Relaxed point defects in Hf3TiO8 (I-42m)

Each is one defect in a periodic cell, named by the atoms that it adds and removes. Nearby atoms may have rearranged, and its site needn't be the most stable one. Unless it was free, the lattice is the bulk crystal's, which may come from another functional.

Sc in place of one Hf atom (Hf14O40ScTi5, charge +1), loosely relaxed in r2SCAN:
60
Lattice="7.5182 2.5061 -5.2039 -2.5061 7.5182 -5.2039 7.5182 2.5061 5.2039" pbc="T T T"
O 3.978 8.921 -8.882
Hf 4.962 7.486 -7.814
Hf 7.723 9.846 -7.755
O 6.538 8.411 -6.907
O 1.425 8.649 -6.823
O 3.88 8.851 -6.283
O 6.118 6.041 -6.249
O 8.909 8.867 -6.223
Hf 2.453 7.48 -5.28
Hf 7.479 7.456 -5.238
Ti 10.004 10.043 -5.235
Ti 5.101 4.979 -5.124
O 3.956 6.252 -4.38
O -1.003 6.407 -4.289
O 6.1 8.922 -4.349
O 11.142 8.903 -4.336
O 6.348 3.86 -4.221
O 8.872 6.044 -4.18
O 8.898 11.117 -4.22
O 6.383 6.507 -3.7
O 3.544 8.735 -3.744
O 3.707 3.6 -3.624
O 1.601 6.405 -3.627
O 8.519 8.522 -3.619
Hf 4.946 7.557 -2.746
Hf 5.124 2.508 -2.611
Hf 2.545 4.902 -2.577
Hf 9.955 7.462 -2.636
Hf 7.548 10.029 -2.629
Sc 7.383 5.228 -2.518
O 8.524 3.489 -2.371
O 4.01 6.05 -1.753
O 6.003 9.014 -1.776
O 10.963 8.984 -1.736
O 1.071 3.894 -1.591
O 11.109 3.927 -1.572
O 6.048 3.939 -1.546
O 9.015 6.076 -1.53
O 3.621 8.594 -1.084
O 3.595 3.702 -0.979
O 11.497 6.374 -0.955
O 6.388 6.485 -0.991
O 8.561 8.684 -0.997
O 8.689 3.532 -0.892
O 1.326 1.334 -0.805
Hf 4.954 9.918 -0.154
Hf 5.01 5.065 -0.06
Ti 2.5 2.522 -0.019
Hf 10.092 5.073 0.02
Ti 7.31 2.436 0.067
Ti 7.526 7.537 0.054
O 3.471 1.302 1.025
O 6.408 3.764 0.985
O 8.712 6.427 1.006
O 6.121 6.196 1.543
O 3.943 3.97 1.598
O 9.011 4.014 1.652
Hf 4.937 2.545 2.613
Hf 7.471 5.02 2.573
O 6.471 3.514 3.518

Sc in place of one Hf atom (Hf14O40ScTi5, charge -2, atomic moments summing to 0.9 μB), loosely relaxed in r2SCAN:
60
Lattice="7.5182 2.5061 -5.2039 -2.5061 7.5182 -5.2039 7.5182 2.5061 5.2039" pbc="T T T"
O 3.959 8.959 -8.753
Hf 4.999 7.498 -7.808
Hf 7.473 10.051 -7.815
O 6.483 8.543 -6.869
O 1.47 8.586 -6.864
O 6.153 6.142 -6.18
O 3.897 8.846 -6.154
O 8.902 8.867 -6.152
Hf 7.523 2.513 -5.195
Ti 5.013 5.006 -5.198
Hf 2.508 7.518 -5.21
Hf 7.516 7.51 -5.194
Ti 10.022 10.021 -5.209
O 6.09 3.797 -4.258
O 3.835 6.13 -4.261
O -1.153 6.153 -4.258
O 8.951 6.231 -4.255
O 6.165 8.887 -4.263
O 11.18 8.903 -4.269
O 8.876 11.148 -4.266
O 8.595 3.58 -3.619
O 6.443 6.45 -3.619
O 1.435 6.483 -3.554
O 3.58 8.557 -3.555
O 3.538 3.545 -3.549
O 11.501 6.486 -3.546
O 8.574 8.587 -3.55
Hf 5.037 2.548 -2.602
Hf 2.488 5.021 -2.614
Sc 7.515 5.013 -2.609
Hf 5.055 7.494 -2.608
Hf 9.994 7.479 -2.598
Hf 7.529 10.042 -2.604
O 11.097 3.954 -1.662
O 3.945 6.065 -1.663
O 6.054 8.993 -1.663
O 11.066 8.95 -1.657
O 6.083 3.938 -1.597
O 1.049 3.951 -1.64
O 8.958 6.079 -1.597
O 1.373 1.367 -0.978
O 8.74 3.574 -0.957
O 3.647 3.656 -0.951
O 6.302 6.442 -0.958
O 11.393 6.36 -0.951
O 3.635 8.663 -0.945
O 8.642 8.686 -0.948
Ti 2.5 2.512 0.005
Ti 7.522 2.511 -0.014
Hf 5.024 5.007 -0.018
Hf 10.018 5.013 -0.016
Ti 7.509 7.514 -0.011
O 3.686 1.392 0.939
O 6.383 3.642 0.968
O 8.657 6.383 0.966
O 8.967 3.964 1.63
O 6.074 6.064 1.629
Hf 5.03 2.497 2.59
Hf 7.516 5.01 2.595
O 6.472 3.56 3.565

Sc in place of one Hf atom (Hf35O96ScTi12, charge -1), relaxed in r2SCAN:
144
Lattice="7.5182 7.5182 5.2039 7.5182 -7.5182 -5.2039 -5.0121 5.0121 -10.4078" pbc="T T T"
Hf 2.509 -2.497 -15.599
O 3.571 -1.451 -14.017
Sc 2.503 0.002 -13.009
O 3.96 1.062 -12.001
O 1.312 1.436 -11.353
O 6.402 1.365 -11.355
O 3.703 -1.439 -11.349
O -1.385 3.645 -11.35
Ti 2.505 -2.494 -10.414
Hf 0.012 -0.001 -10.417
Hf 5.001 0.005 -10.418
Ti 2.506 2.496 -10.414
Ti 7.519 2.503 -10.404
Hf -0.004 5.012 -10.404
O 6.393 -1.378 -9.453
O -1.379 1.38 -9.453
O 8.649 1.367 -9.454
O 1.379 3.638 -9.46
O 6.38 3.626 -9.463
O 8.59 6.325 -9.462
O 1.389 -1.372 -9.436
O 3.623 1.374 -9.439
O 6.058 -3.967 -8.772
O 3.972 -1.041 -8.762
O 1.041 1.047 -8.761
O 6.055 1.044 -8.763
O -1.056 3.982 -8.759
O 3.971 3.969 -8.761
O 8.98 3.954 -8.756
O 6.043 6.045 -8.753
O 1.052 6.06 -8.766
Hf 5.014 -2.507 -7.812
Hf 2.508 0.006 -7.805
Hf 7.517 -0.005 -7.808
Hf -0.01 2.516 -7.814
Hf 5.023 2.514 -7.803
Hf 10.026 2.497 -7.803
Hf -2.54 5.037 -7.807
Hf 2.503 5.007 -7.808
Hf 7.545 5.045 -7.804
Hf 0.002 7.52 -7.808
Hf 5.006 7.518 -7.808
O 3.548 -3.539 -6.851
O 11.5 3.532 -6.858
O 6.462 8.564 -6.853
O 1.459 -1.453 -6.834
O 6.469 -1.462 -6.843
O 3.558 1.463 -6.84
O 8.562 1.452 -6.845
O 1.461 3.545 -6.849
O 6.484 3.566 -6.849
O -1.447 6.468 -6.85
O 3.547 6.469 -6.846
O 8.571 6.454 -6.795
O 1.466 8.557 -6.847
O 6.141 -3.896 -6.172
O 3.881 -1.125 -6.15
O 8.895 -1.134 -6.155
O 1.136 1.128 -6.154
O 6.143 1.137 -6.155
O -1.121 3.868 -6.151
O 3.883 3.882 -6.155
O 8.911 3.866 -6.15
O 1.135 6.135 -6.152
O 6.13 6.154 -6.152
O 3.877 8.892 -6.153
O 1.128 11.147 -6.156
Ti 5.022 -5.012 -5.194
Hf 2.511 -2.506 -5.197
Hf 7.513 -2.518 -5.192
Ti 0.004 0 -5.203
Ti 5.014 0.004 -5.204
Ti 10.017 -0.002 -5.201
Hf 2.507 2.506 -5.202
Hf 7.521 2.513 -5.205
Ti -0.004 5.009 -5.205
Ti 5.014 5.014 -5.206
Hf 2.506 7.515 -5.203
Ti 5.011 10.023 -5.204
O 8.952 -3.814 -4.257
O 6.152 -1.112 -4.255
O 11.162 -1.12 -4.259
O -1.125 1.133 -4.255
O 8.897 1.14 -4.25
O 1.131 3.88 -4.253
O 6.141 3.886 -4.254
O 11.147 3.88 -4.256
O 3.883 6.138 -4.252
O 3.871 11.139 -4.253
O 1.135 -1.128 -4.247
O 3.884 1.13 -4.249
O 6.451 -3.555 -3.61
O 3.563 -1.47 -3.555
O 8.564 -1.444 -3.554
O 1.463 1.455 -3.566
O 6.473 1.472 -3.56
O 11.49 1.461 -3.557
O 3.55 3.549 -3.557
O 8.559 3.554 -3.554
O 1.464 6.468 -3.558
O 6.477 6.474 -3.561
O 3.549 8.552 -3.558
Hf 5.044 -2.528 -2.599
Hf 9.996 -2.537 -2.597
Hf 2.513 -0.007 -2.601
Hf 7.517 0.011 -2.597
Hf 12.519 -0.008 -2.594
Hf -0.001 2.5 -2.603
Hf 5.009 2.51 -2.593
Hf 10.03 2.512 -2.604
Hf 2.504 5.007 -2.595
Hf 7.522 5.017 -2.597
Hf 5.015 7.515 -2.603
O 6.044 -1.024 -1.653
O 11.055 -1.054 -1.647
O 1.047 -1.043 -1.638
O 3.968 1.042 -1.644
O 13.991 1.037 -1.646
O 8.977 1.059 -1.639
O 1.038 3.967 -1.644
O 6.059 3.972 -1.64
O 3.971 6.05 -1.645
O 6.062 8.973 -1.642
O 1.37 1.389 -0.966
O 8.631 -1.359 -0.947
O 6.384 1.387 -0.95
O 11.399 1.382 -0.947
O 3.636 3.628 -0.943
O 8.648 3.643 -0.948
O 6.388 6.389 -0.948
O 3.637 8.638 -0.949
Hf 10.027 -0.002 -0.001
Ti 2.49 2.505 0.012
Ti 7.52 2.509 0.002
Hf 5.005 5.011 0.005
Hf 5.008 10.024 -0.003
O 11.382 3.621 0.949
O 3.651 1.395 0.951
O 8.647 1.377 0.952
O 6.391 3.641 0.951
O 8.972 3.97 1.644
O 6.061 6.063 1.643
O 3.982 3.984 1.658
Hf 7.516 5.016 2.612

Rh in place of one Ti atom (Hf15O40RhTi4, charge -1), loosely relaxed in r2SCAN:
60
Lattice="7.5182 2.5061 -5.2039 -2.5061 7.5182 -5.2039 7.5182 2.5061 5.2039" pbc="T T T"
O 3.956 9.049 -8.648
Hf 5.043 7.462 -7.942
Hf 7.614 10.198 -7.632
O 6.274 8.707 -6.841
O 1.134 8.507 -6.738
O 6.065 6.197 -6.259
O 8.873 8.949 -6.174
O 3.335 9.024 -5.942
Hf 7.449 7.575 -5.255
Ti 5.011 5.064 -5.193
Hf 2.38 7.469 -5.176
Ti 10.044 10.062 -5.212
Hf 7.513 2.513 -5.13
O 6.258 4.019 -4.313
O -1.258 6.023 -4.307
O 3.762 6.106 -4.308
O 8.819 6.126 -4.302
O 6.092 8.927 -4.296
O 11.214 8.925 -4.308
O 8.982 11.147 -4.127
O 6.381 6.521 -3.659
O 3.677 3.59 -3.555
O 1.323 6.451 -3.56
O 8.566 8.527 -3.631
O 3.431 8.423 -3.456
O 8.563 3.497 -3.441
Hf 7.438 9.976 -2.787
Hf 2.498 5.022 -2.683
Hf 7.473 5.081 -2.739
Hf 10.02 7.527 -2.573
Hf 4.985 7.586 -2.577
Hf 4.906 2.346 -2.426
O 0.977 4.056 -1.712
O 9.042 5.928 -1.738
O 4.027 5.98 -1.714
O 6.098 9.035 -1.652
O 10.994 9.124 -1.738
O 6.242 3.841 -1.64
O 11.384 4.037 -1.534
O 6.457 6.345 -1.056
O 3.647 3.592 -0.97
O 11.359 6.561 -0.993
O 8.679 8.486 -0.992
O 1.157 1.516 -0.848
O 3.845 8.519 -0.848
O 9.184 3.518 -0.736
Rh 7.509 2.513 -0.417
Hf 5.071 4.969 -0.051
Ti 2.469 2.487 -0.007
Hf 10.141 5.079 0.027
Ti 7.502 7.483 0.012
O 6.422 3.616 0.91
O 8.756 6.441 0.893
O 3.533 1.398 1.072
O 6.136 6.025 1.545
O 3.95 4.02 1.571
O 9.083 4.123 1.746
Hf 5.076 2.571 2.415
Hf 7.528 4.961 2.632
O 6.419 3.507 3.552

Rh in place of one Ti atom (Hf15O40RhTi4, charge +3), relaxed in r2SCAN:
60
Lattice="7.5182 2.5061 -5.2039 -2.5061 7.5182 -5.2039 7.5182 2.5061 5.2039" pbc="T T T"
Hf 5.019 10.014 -10.384
O 4.007 8.975 -8.746
Hf 5.067 7.402 -7.925
Hf 7.554 10.048 -7.86
O 3.567 6.505 -6.836
O 1.506 8.532 -6.782
O 6.278 8.742 -6.815
O 6.147 6.222 -6.246
O 3.814 8.87 -6.153
O 8.844 8.945 -6.201
Rh 5.019 10.021 -5.514
Ti 5.033 5.08 -5.25
Hf 7.539 7.547 -5.244
Ti 9.997 9.997 -5.162
Hf 2.443 7.417 -5.132
O 6.172 3.987 -4.257
O -1.133 6.026 -4.257
O 6.093 9.052 -4.344
O 3.887 6.132 -4.226
O 8.881 6.158 -4.226
O 11.185 8.858 -4.23
O 8.979 11.217 -4.205
O 8.55 3.544 -3.552
O 3.603 3.596 -3.586
O 1.433 6.41 -3.591
O 6.442 6.625 -3.632
O 8.566 8.623 -3.614
O 3.459 8.496 -3.511
Hf 7.485 5.106 -2.717
Hf 4.991 2.453 -2.648
Hf 2.513 4.997 -2.613
Hf 10.035 7.514 -2.62
Hf 4.928 7.509 -2.545
Hf 7.534 10.033 -2.541
O 6.047 8.968 -1.651
O 6.253 3.777 -1.61
O 1.062 3.997 -1.606
O 11.018 3.983 -1.581
O 3.953 6.009 -1.599
O 8.973 6.03 -1.627
O 3.687 3.567 -0.986
O 8.701 3.675 -0.964
O 6.392 6.29 -1.044
O 11.417 6.438 -0.98
O 8.646 8.58 -0.988
O 1.402 1.389 -0.929
O 3.613 8.616 -0.921
Ti 7.513 7.428 -0.054
Ti 2.537 2.502 0.041
Hf 5.009 4.958 -0.037
Hf 10.109 5.098 0.073
O 6.476 3.483 0.873
O 3.577 1.298 1
O 8.668 6.386 0.972
O 3.996 3.899 1.603
O 6.113 5.897 1.568
O 9.095 4.023 1.69
Hf 5.005 2.475 2.673
Hf 7.613 4.989 2.656
O 6.489 3.545 3.561

Rh in place of one Ti atom (Hf15O40RhTi4, charge -3), loosely relaxed in r2SCAN:
60
Lattice="7.5182 2.5061 -5.2039 -2.5061 7.5182 -5.2039 7.5182 2.5061 5.2039" pbc="T T T"
Hf 7.55 10.123 -7.799
Hf 4.984 7.561 -7.708
O 1.264 8.572 -6.909
O 6.508 8.602 -6.731
O 3.584 8.709 -6.358
O 6.063 6.21 -6.078
O 8.923 8.905 -6.077
Ti 10.154 10.04 -5.253
Hf 2.46 7.434 -5.202
Hf -2.481 7.513 -5.204
Ti 5.077 4.998 -5.103
Hf 7.515 7.543 -5.112
O 8.898 6.171 -4.254
O 11.146 8.814 -4.254
O 8.97 11.18 -4.325
O 6.164 3.747 -4.15
O 3.853 6.088 -4.242
O -1.099 6.245 -4.161
O 6.207 8.718 -4.076
O 11.418 11.292 -3.753
O 8.701 3.695 -3.743
O 3.54 8.484 -3.625
O 3.576 3.53 -3.457
O 6.421 6.263 -3.528
O 11.461 6.42 -3.501
O 1.466 6.454 -3.479
O 8.616 8.575 -3.518
Hf 5.061 7.551 -2.67
Hf 7.405 9.968 -2.703
Hf 5.05 2.357 -2.636
Hf 10.028 7.488 -2.591
Hf 7.574 4.906 -2.539
Hf 2.523 4.992 -2.525
O 0.973 3.988 -1.67
O 11.27 4.004 -1.717
O 11.062 8.899 -1.65
O 3.966 6.104 -1.631
O 8.939 6.128 -1.634
O 6.087 8.964 -1.556
O 5.999 3.936 -1.526
O 1.274 1.417 -1.052
Rh 7.511 2.509 -1.127
O 8.965 3.796 -1.149
O 3.739 8.661 -1.063
O 6.388 6.383 -0.889
O 8.625 8.607 -0.872
O 3.533 3.703 -0.846
O 11.393 6.451 -0.847
Ti 2.439 2.442 -0.014
Hf 10.115 5.049 -0.005
Hf 5.028 4.971 0.107
Ti 7.481 7.5 0.091
O 3.638 1.325 0.878
O 8.684 6.381 0.949
O 6.351 3.775 1.126
O 9.041 3.999 1.577
O 6.111 6.216 1.679
Hf 5.196 2.523 2.499
Hf 7.528 4.95 2.514
O 6.432 3.622 3.672

Rh in place of one Ti atom (Hf15O40RhTi4, charge -2, atomic moments summing to 1 μB), loosely relaxed in r2SCAN:
60
Lattice="7.5182 2.5061 -5.2039 -2.5061 7.5182 -5.2039 7.5182 2.5061 5.2039" pbc="T T T"
Hf 5.032 10.018 -10.33
O 3.983 9.046 -8.611
Hf 5.085 7.467 -7.925
Hf 7.635 10.174 -7.608
O 3.497 6.636 -6.932
O 6.364 8.624 -6.82
O 1.108 8.515 -6.723
O 6.072 6.14 -6.266
O 8.902 8.918 -6.17
O 3.289 9.072 -5.929
Rh 5.031 9.991 -5.662
Ti 5.023 5.055 -5.158
Hf 2.389 7.469 -5.181
Hf 7.478 7.522 -5.235
Ti 10.089 10.033 -5.233
O 6.268 3.956 -4.344
O -1.241 6.028 -4.272
O 3.694 6.042 -4.336
O 8.774 6.073 -4.309
O 11.259 8.935 -4.297
O 6.213 8.792 -4.125
O 9.021 11.108 -4.132
O 6.304 6.396 -3.689
O 3.677 3.56 -3.569
O 1.315 6.429 -3.567
O 8.664 8.484 -3.636
O 3.478 8.392 -3.462
O 8.565 3.47 -3.406
Hf 7.486 9.931 -2.831
Hf 2.524 5.009 -2.684
Hf 7.446 5.04 -2.733
Hf 10.055 7.505 -2.522
Hf 5.082 7.636 -2.55
Hf 4.912 2.347 -2.426
O 0.969 4.042 -1.743
O 6.03 3.993 -1.73
O 9.056 5.874 -1.743
O 4.007 6.031 -1.722
O 6.167 9.081 -1.582
O 11.447 4.018 -1.549
O 6.47 6.413 -1.067
O 3.578 3.627 -0.982
O 11.38 6.553 -0.997
O 8.713 8.466 -0.991
O 1.126 1.543 -0.828
O 3.909 8.5 -0.829
O 9.268 3.442 -0.698
Hf 5.067 4.991 -0.073
Ti 2.47 2.474 -0.015
Hf 10.166 5.049 0.015
Ti 7.527 7.496 0.044
O 6.389 3.664 0.898
O 8.775 6.41 0.87
O 3.541 1.384 1.077
O 3.92 4.007 1.545
O 6.17 6.052 1.53
O 9.107 4.093 1.753
Hf 5.105 2.564 2.34
Hf 7.532 4.926 2.608
O 6.442 3.451 3.511

Rh in place of one Ti atom (Hf15O40RhTi4, charge +2, atomic moments summing to 0.9 μB), loosely relaxed in r2SCAN:
60
Lattice="7.5182 2.5061 -5.2039 -2.5061 7.5182 -5.2039 7.5182 2.5061 5.2039" pbc="T T T"
Hf 5.019 10.014 -10.383
O 3.999 8.982 -8.755
Hf 5.045 7.429 -7.895
Hf 7.551 10.06 -7.839
O 3.556 6.486 -6.849
O 1.485 8.524 -6.807
O 6.295 8.732 -6.801
O 6.139 6.218 -6.224
O 3.813 8.856 -6.183
O 8.848 8.939 -6.189
Rh 5.02 10.018 -5.492
Ti 5.033 5.063 -5.239
Hf 7.527 7.544 -5.231
Ti 10.01 10.004 -5.177
Hf 2.444 7.427 -5.148
O 6.091 9.014 -4.315
O 6.173 3.972 -4.25
O -1.136 6.042 -4.246
O 3.881 6.126 -4.236
O 8.882 6.149 -4.241
O 11.183 8.871 -4.241
O 8.973 11.207 -4.221
O 8.555 3.541 -3.559
O 3.596 3.582 -3.577
O 1.437 6.43 -3.578
O 6.453 6.589 -3.609
O 8.56 8.606 -3.6
O 3.465 8.491 -3.523
Hf 7.502 5.084 -2.69
Hf 4.991 2.447 -2.631
Hf 2.51 5.001 -2.622
Hf 4.941 7.509 -2.563
Hf 10.033 7.514 -2.615
Hf 7.516 10.026 -2.562
O 6.24 3.788 -1.596
O 1.054 3.997 -1.62
O 11.051 3.989 -1.604
O 3.965 6.005 -1.614
O 8.987 6.036 -1.646
O 6.049 8.961 -1.643
O 3.69 3.569 -0.978
O 8.716 3.673 -0.987
O 6.401 6.294 -1.021
O 11.422 6.427 -0.971
O 8.64 8.592 -0.975
O 1.391 1.386 -0.94
O 3.631 8.614 -0.935
Ti 2.525 2.5 0.025
Hf 5.021 4.964 -0.023
Ti 7.51 7.448 -0.04
Hf 10.105 5.088 0.056
O 6.472 3.517 0.9
O 3.58 1.311 0.982
O 8.673 6.394 0.961
O 3.995 3.916 1.611
O 6.096 5.934 1.592
O 9.087 4.029 1.681
Hf 5.025 2.484 2.646
Hf 7.597 4.994 2.633
O 6.491 3.55 3.566

Bi in place of one Ti atom (BiHf15O40Ti4, charge +1), loosely relaxed in r2SCAN:
60
Lattice="7.5182 2.5061 -5.2039 -2.5061 7.5182 -5.2039 7.5182 2.5061 5.2039" pbc="T T T"
O 3.96 8.983 -8.796
Hf 4.995 7.518 -7.831
Hf 7.528 10.034 -7.82
O 1.429 8.573 -6.835
O 6.401 8.63 -6.802
O 6.171 6.144 -6.176
O 3.783 8.809 -6.248
O 8.885 8.894 -6.165
Ti 5.041 5.036 -5.197
Hf 2.462 7.456 -5.199
Hf 7.582 7.47 -5.214
Ti 9.996 10.053 -5.215
O 8.9 6.115 -4.256
O 11.154 8.925 -4.26
O 6.136 3.888 -4.23
O -1.119 6.139 -4.229
O 3.888 6.155 -4.246
O 6.226 8.793 -4.164
O 8.888 11.18 -4.234
O 3.548 3.563 -3.563
O 8.576 3.552 -3.597
O 6.465 6.442 -3.576
O 1.466 6.463 -3.564
O 11.461 6.472 -3.566
O 3.621 8.637 -3.609
O 8.591 8.571 -3.57
Hf 5 2.495 -2.616
Hf 2.506 5.012 -2.604
Hf 7.538 5.01 -2.626
Hf 5.023 7.505 -2.591
Hf 10.023 7.52 -2.602
Hf 7.518 10.006 -2.582
O 6.132 3.897 -1.597
O 1.06 3.968 -1.644
O 11.104 3.952 -1.631
O 3.958 6.051 -1.645
O 8.977 6.081 -1.638
O 6.057 8.968 -1.616
O 11.078 8.953 -1.639
O 1.384 1.382 -0.982
O 3.653 3.627 -0.958
O 8.746 3.721 -1.046
O 6.365 6.379 -0.972
O 3.633 8.636 -0.977
O 11.432 6.387 -0.948
O 8.623 8.641 -0.949
Ti 2.529 2.476 -0.01
Bi 7.518 2.507 -0.001
Hf 4.951 5.059 -0.008
Hf 10.075 5.074 0.004
Ti 7.487 7.491 0.008
Hf 5.013 10.023 -0.003
O 3.646 1.353 0.967
O 6.299 3.733 1.042
O 8.647 6.375 0.955
O 8.907 3.892 1.59
O 6.075 6.094 1.624
Hf 5.011 2.526 2.623
Hf 7.506 5.025 2.615
O 6.477 3.559 3.588

Bi in place of one Ti atom (BiHf15O40Ti4, atomic moments summing to 0.9 μB), loosely relaxed in r2SCAN:
60
Lattice="7.5182 2.5061 -5.2039 -2.5061 7.5182 -5.2039 7.5182 2.5061 5.2039" pbc="T T T"
O 3.975 8.992 -8.811
Hf 4.976 7.534 -7.821
Hf 7.527 10.041 -7.818
O 1.372 8.599 -6.846
O 6.425 8.606 -6.818
O 3.728 8.77 -6.309
O 6.177 6.126 -6.166
O 8.889 8.879 -6.161
Ti 5.043 5.028 -5.187
Hf 2.462 7.467 -5.219
Hf 7.573 7.464 -5.203
Bi 5.018 10.022 -5.212
Ti 10.005 10.053 -5.24
O 8.888 6.106 -4.264
O 3.882 6.154 -4.26
O 11.179 8.944 -4.269
O 8.915 11.186 -4.251
O 6.13 3.865 -4.235
O -1.1 6.171 -4.234
O 6.272 8.737 -4.114
O 3.557 3.565 -3.561
O 8.578 3.551 -3.617
O 6.45 6.386 -3.572
O 1.47 6.466 -3.561
O 11.428 6.463 -3.576
O 3.601 8.619 -3.605
O 8.636 8.586 -3.581
Hf 5.01 2.487 -2.614
Hf 2.509 5.013 -2.609
Hf 7.56 4.992 -2.621
Hf 5.037 7.512 -2.603
Hf 10.027 7.518 -2.607
Hf 7.503 9.988 -2.602
O 1.063 3.964 -1.656
O 3.959 6.056 -1.657
O 6.116 3.925 -1.612
O 11.17 3.927 -1.642
O 8.961 6.122 -1.635
O 11.094 8.912 -1.638
O 6.056 8.978 -1.608
O 8.811 3.758 -1.111
O 1.358 1.396 -0.986
O 3.654 3.644 -0.955
O 6.36 6.404 -0.96
O 3.666 8.624 -0.981
O 8.615 8.661 -0.952
O 11.441 6.368 -0.949
Ti 2.528 2.477 -0.035
Hf 4.965 5.067 0.003
Hf 10.081 5.06 -0.014
Ti 7.492 7.5 0.021
O 3.636 1.354 0.948
O 8.665 6.379 0.943
O 6.268 3.794 1.092
O 8.939 3.915 1.595
O 6.103 6.155 1.629
Hf 5.03 2.545 2.602
Hf 7.502 5.017 2.602
O 6.48 3.553 3.596
Hf 7.522 2.507 5.195

Bi in place of one Ti atom (BiHf36O96Ti11, charge -1), relaxed in r2SCAN:
144
Lattice="7.5182 7.5182 5.2039 7.5182 -7.5182 -5.2039 -5.0121 5.0121 -10.4078" pbc="T T T"
O 3.544 -1.47 -14.036
Hf 2.567 -0.002 -13.006
O 3.946 1.18 -12.054
O 1.095 -1.083 -12.031
O -1.059 1.08 -12.033
O 3.845 -1.194 -11.568
O 1.357 1.387 -11.352
O 6.424 1.37 -11.378
Hf 5.069 0.043 -10.448
Hf -0.04 0.059 -10.37
Ti -2.513 2.528 -10.411
Ti 2.503 2.508 -10.396
Ti 7.53 2.516 -10.402
O 6.399 -1.356 -9.473
O 3.675 1.373 -9.473
O 8.673 1.4 -9.461
O 1.405 3.703 -9.478
O 6.407 3.654 -9.456
O 8.644 6.383 -9.451
O -1.379 1.402 -9.431
O 1.192 -1.171 -9.241
O 6.187 -3.943 -8.766
O 3.936 -1.088 -8.781
O 6.094 1.072 -8.78
O 1.103 1.203 -8.777
O -1.042 3.988 -8.764
O 3.965 3.966 -8.766
O 8.976 3.966 -8.834
O 1.058 6.073 -8.773
O 6.06 6.058 -8.761
Hf 5.008 -2.569 -7.807
Hf 7.495 -0.053 -7.824
Hf 2.456 -0.003 -7.806
Hf -0.039 2.535 -7.793
Hf 4.972 2.481 -7.829
Hf 9.958 2.496 -7.811
Hf 2.503 5.01 -7.789
Hf 7.512 4.967 -7.803
Hf -2.515 5.054 -7.802
Hf 0.043 7.53 -7.822
Hf 5.038 7.519 -7.803
O 6.48 -1.498 -6.852
O 3.527 1.474 -6.856
O 3.578 6.485 -6.862
O 3.557 -3.554 -6.772
O 1.469 -1.465 -6.771
O 8.599 1.306 -6.838
O 1.424 3.553 -6.847
O 6.303 3.612 -6.834
O 11.433 3.577 -6.829
O -1.299 6.406 -6.84
O 1.49 8.55 -6.847
O 8.682 3.681 -6.369
O 3.886 -1.128 -6.159
O 1.137 1.102 -6.158
O 6.116 1.112 -6.176
O 6.142 -3.902 -6.15
O 8.923 -1.196 -6.137
O -1.151 3.844 -6.143
O 3.803 3.924 -6.139
O 1.204 6.104 -6.141
O 6.161 6.176 -6.149
O 3.885 8.901 -6.145
Hf 2.516 -2.513 -5.179
Hf 7.525 -2.522 -5.207
Ti 0.021 -0.02 -5.198
Ti 4.999 -0.023 -5.188
Ti 10.005 -0.001 -5.195
Hf 7.461 2.449 -5.237
Hf 2.503 2.516 -5.21
Ti -0.003 5.003 -5.226
Ti 5.033 5.003 -5.227
Bi 10.015 5.008 -5.213
Hf 2.525 7.498 -5.202
O 8.906 -3.899 -4.254
O 6.141 -1.159 -4.265
O 11.128 -1.194 -4.274
O 3.865 1.112 -4.259
O 8.866 1.141 -4.26
O 6.127 3.839 -4.263
O 1.172 3.907 -4.268
O 3.834 6.089 -4.278
O 3.904 -3.885 -4.213
O 3.884 11.149 -4.243
O 11.338 3.683 -4.043
O 6.498 -3.559 -3.552
O 3.568 -1.457 -3.561
O 8.561 -1.449 -3.567
O 11.436 1.312 -3.559
O 1.456 1.446 -3.581
O 6.449 1.421 -3.565
O 8.596 3.598 -3.581
O 6.337 6.432 -3.569
O 1.46 6.478 -3.558
O 3.54 8.55 -3.554
O 3.546 3.515 -3.547
Hf 5.035 -2.519 -2.607
Hf 10.05 -2.478 -2.65
Hf 2.521 0.003 -2.599
Hf 7.527 -0.001 -2.58
Hf 12.55 -0.04 -2.585
Hf 0.036 2.485 -2.582
Hf 5.026 2.51 -2.605
Hf 10.066 2.512 -2.602
Hf 2.51 5.006 -2.623
Hf 7.52 5.07 -2.596
Hf 4.973 7.529 -2.581
O 6.038 -1.037 -1.655
O 6.075 3.958 -1.651
O 3.978 6.036 -1.653
O 1.059 -1.055 -1.631
O 11.068 -1.055 -1.629
O 13.996 1.031 -1.634
O 3.97 1.056 -1.642
O 8.988 1.058 -1.649
O 1.071 3.937 -1.637
O 6.077 8.94 -1.626
O 1.389 1.365 -0.983
O 6.398 1.373 -0.961
O 3.656 3.623 -0.953
O 8.665 3.63 -0.952
O 3.626 -1.351 -0.946
O 8.605 -1.313 -0.934
O 11.401 1.381 -0.948
O 6.42 6.36 -0.948
O 3.657 8.628 -0.935
Hf 5.021 0.006 0.001
Hf 10.009 0.01 0.004
Ti 2.515 2.499 -0.023
Ti 7.535 2.503 -0.016
Ti 12.53 2.495 0.02
Hf 5.017 4.995 -0.012
Hf 5.048 9.961 0.041
O 8.655 1.38 0.944
O 6.408 3.634 0.943
O 3.619 1.372 0.95
O 8.649 6.382 0.989
O 6.387 8.613 0.97
O 3.981 3.947 1.628
O 8.995 3.966 1.647
O 6.057 6.033 1.634
Hf 7.534 5.007 2.603
O 6.146 6.123 4.221
Hf 7.52 7.514 5.191
